Relaxed surfaces of ThRu2B2 (Fddd)

Miller indices refer to the conventional cell with roughly a = 6.5 Å, b = 9.2 Å, c = 10.1 Å. A slab's termination, or an adsorbate's site, needn't be the most stable one. Unless it was free, the lattice is the bulk crystal's, which may come from another functional.

A (111) slab (12 B, 12 Ru and 6 Th atoms), relaxed in r2SCAN:
30
Lattice="5.5695 0 0 -1.9145 5.6952 0 0 0 28.5044" pbc="T T F"
Th 4.306 1.155 7.989
B 2.858 3.551 8.283
Ru 1.46 2.087 8.44
B 1.998 0.358 9.365
Ru -1.238 4.375 9.425
Ru 1.532 4.576 9.563
B 0.106 2.891 9.843
Ru 0.529 1.091 10.814
B 2.988 5.056 10.985
Th 3.309 2.192 11.335
Th 0.522 4.386 12.448
B 0.979 1.358 12.814
Ru 3.31 5.363 13.033
B 3.782 3.578 13.982
Ru 2.437 1.902 14.193
Ru -0.349 2.117 14.311
B 3.876 0.441 14.522
Ru 2.434 4.35 15.471
B 1.11 2.66 15.69
Th -0.348 5.327 16.056
Th 4.349 1.826 17.169
B 2.755 4.657 17.52
Ru 1.56 2.927 17.69
B 1.982 1.127 18.661
Ru -1.358 5.138 18.941
B 0.091 3.661 19.14
Ru 1.412 5.339 19.079
Ru 0.629 1.931 20.064
B 4.8 0.468 20.222
Th 3.352 2.863 20.515

A (110) slab (16 B, 16 Ru and 8 Th atoms), relaxed in r2SCAN:
40
Lattice="5.5695 0 0 0 10.0872 0 0 0 25.4817" pbc="T T F"
B 1.879 1.387 8.162
B 4.663 8.7 8.162
Ru 3.313 0.108 8.816
Ru 0.527 2.742 8.824
Th 3.448 3.654 8.757
Th 0.664 6.433 8.757
Ru 3.312 7.345 8.824
Ru 0.528 9.979 8.816
B 4.783 1.259 9.746
B 1.998 8.828 9.746
B 1.087 3.795 10.454
B 3.872 6.292 10.454
Th 2.378 1.24 11.36
Ru 5.187 2.444 11.433
Ru 2.586 4.898 11.371
Ru 5.37 5.189 11.371
Ru 2.402 7.643 11.433
Th 5.163 8.847 11.36
B 3.965 3.828 12.443
B 1.18 6.259 12.443
B 0.038 1.215 13.039
B 2.823 8.872 13.039
Ru 4.385 2.599 14.049
Ru 1.601 7.488 14.049
Ru 1.417 0.145 14.111
Th 1.625 3.804 14.122
Th 4.41 6.283 14.122
Ru 4.202 9.942 14.111
B 2.916 1.249 15.028
B 0.131 8.838 15.028
B 4.79 3.785 15.736
B 2.005 6.302 15.736
Th 0.555 1.389 16.725
Ru 3.476 2.302 16.658
Ru 0.69 4.936 16.666
Ru 3.475 5.151 16.666
Ru 0.691 7.785 16.658
Th 3.34 8.698 16.725
B 2.125 3.657 17.32
B 4.909 6.431 17.32

A (101) slab (16 B, 16 Ru and 8 Th atoms), relaxed in r2SCAN:
40
Lattice="6.0084 0 0 0 9.0236 0 0 0 25.348" pbc="T T F"
Ru 4.482 1.06 7.955
Ru 1.477 7.964 7.955
B 2.661 0.511 8.651
B 5.395 2.715 8.684
Th 2.692 3.33 8.706
Th 5.696 5.694 8.706
B 2.39 6.309 8.684
B 5.665 8.513 8.651
Ru 0.827 1.258 9.286
Ru 3.831 7.766 9.286
Ru 5.803 3.467 10.589
Ru 2.798 5.557 10.589
Th 4.076 1.119 11.184
Th 1.072 7.905 11.184
B 1.029 1.78 11.263
B 4.033 7.244 11.263
B 3.965 3.95 11.406
B 0.96 5.074 11.406
Ru 2.11 3.391 12.117
Ru 5.114 5.633 12.117
Ru 1.034 1.121 13.231
Ru 4.038 7.902 13.231
B 5.187 0.562 13.942
B 2.183 8.462 13.942
B 2.114 2.732 14.085
B 5.119 6.292 14.085
Th 5.076 3.393 14.164
Th 2.071 5.631 14.164
Ru 3.349 1.045 14.759
Ru 0.345 7.979 14.759
Ru 2.316 3.254 16.062
Ru 5.32 5.769 16.062
Th 0.451 1.182 16.642
Th 3.456 7.841 16.642
B 3.757 1.797 16.664
B 0.482 4.001 16.697
B 3.487 5.022 16.697
B 0.753 7.226 16.664
Ru 4.67 3.452 17.393
Ru 1.666 5.572 17.393

A (011) slab (16 B, 16 Ru and 8 Th atoms), relaxed in r2SCAN:
40
Lattice="6.5308 0 0 0 6.7671 0 0 0 29.0707" pbc="T T F"
Th 5.582 0.283 8.179
Ru 0.776 4.689 8.785
Ru 2.256 1.164 8.899
B 0.648 2.486 9.003
B 2.35 5.914 9.127
B 3.952 1.706 9.942
B 5.695 5.034 9.997
Ru 5.612 2.927 10.198
Ru 4.06 6.324 10.29
Th 2.388 3.887 11.012
Th 0.813 0.61 11.234
Ru 4.069 1.606 12.091
Ru 5.698 4.964 12.12
B 5.764 2.836 12.327
B 4.122 6.257 12.455
B 2.451 2.045 13.299
B 0.828 5.404 13.308
Ru 0.816 3.286 13.62
Ru 2.456 6.668 13.621
Th 4.064 4.286 14.498
Th 5.732 0.975 14.573
Ru 2.45 1.974 15.45
Ru 0.809 5.36 15.45
B 0.815 3.216 15.771
B 2.438 6.624 15.763
B 5.674 5.771 16.615
B 4.033 2.425 16.744
Ru 4.099 0.296 16.95
Ru 5.727 3.655 16.98
Th 2.453 4.651 17.837
Th 0.878 1.373 18.059
Ru 5.736 5.704 18.781
Ru 4.185 2.333 18.873
B 4.101 0.227 19.074
B 5.844 3.555 19.128
B 0.915 6.114 19.944
B 2.618 2.775 20.068
Ru 1.009 4.097 20.172
Ru 2.489 0.572 20.286
Th 4.214 4.978 20.892
